Relaxed structures: Cu2HfS3

In Cu2HfS3, every S atom was replaced by Se or Te. Each began in the structure of Cu2HfS3, and the atoms and the lattice relaxed within its symmetry.

Cu2HfS3 (P21/m), relaxed in PBEsol:
{"group": "P2_1/m", "cell": {"a": 6.064, "b": 3.635, "c": 9.989, "beta": 94.17}, "sites": [["Cu", "2e", 0.0473, 0.75, 0.4096], ["Cu", "2e", 0.353, 0.25, 0.7429], ["Hf", "2e", 0.0071, 0.25, 0.1715], ["S", "2e", 0.2135, 0.75, 0.6226], ["S", "2e", 0.2269, 0.25, 0.9494], ["S", "2e", 0.2781, 0.75, 0.2465]]}

Cu2HfSe3 (P21/m), relaxed in PBEsol:
{"group": "P2_1/m", "cell": {"a": 6.256, "b": 3.764, "c": 10.338, "beta": 92.02}, "sites": [["Cu", "2e", 0.0153, 0.75, 0.4084], ["Cu", "2e", 0.3542, 0.25, 0.7379], ["Hf", "2e", 0.0164, 0.75, 0.8216], ["Se", "2e", 0.2388, 0.25, 0.9523], ["Se", "2e", 0.2485, 0.75, 0.605], ["Se", "2e", 0.2652, 0.75, 0.244]]}

Cu2HfTe3 (P21/m), relaxed in r2SCAN:
{"group": "P2_1/m", "cell": {"a": 6.686, "b": 4.043, "c": 11.306, "beta": 91.84}, "sites": [["Cu", "2e", 0.0069, 0.75, 0.4069], ["Cu", "2e", 0.3395, 0.25, 0.7315], ["Hf", "2e", 0.025, 0.75, 0.8093], ["Te", "2e", 0.2376, 0.25, 0.9456], ["Te", "2e", 0.2552, 0.75, 0.5955], ["Te", "2e", 0.2678, 0.75, 0.2472]]}

Cu2HfSe3 (P21/m), held on the lattice of Cu2HfS3, relaxed in PBEsol:
{"group": "P2_1/m", "cell": {"a": 6.063, "b": 3.636, "c": 9.989, "beta": 94.17}, "sites": [["Cu", "2e", 0.0002, 0.25, 0.5892], ["Cu", "2e", 0.359, 0.25, 0.7485], ["Hf", "2e", 0.0291, 0.75, 0.827], ["Se", "2e", 0.2581, 0.75, 0.2509], ["Se", "2e", 0.2634, 0.25, 0.9694], ["Se", "2e", 0.2746, 0.75, 0.6014]]}

Cu2HfSe3 (P21/m), held on the lattice of Cu2HfS3, relaxed in r2SCAN:
{"group": "P2_1/m", "cell": {"a": 6.153, "b": 3.681, "c": 10.116, "beta": 94.23}, "sites": [["Cu", "2e", 0.0047, 0.75, 0.4115], ["Cu", "2e", 0.3626, 0.25, 0.7481], ["Hf", "2e", 0.0261, 0.75, 0.825], ["Se", "2e", 0.255, 0.25, 0.9644], ["Se", "2e", 0.257, 0.75, 0.2513], ["Se", "2e", 0.2645, 0.75, 0.6063]]}
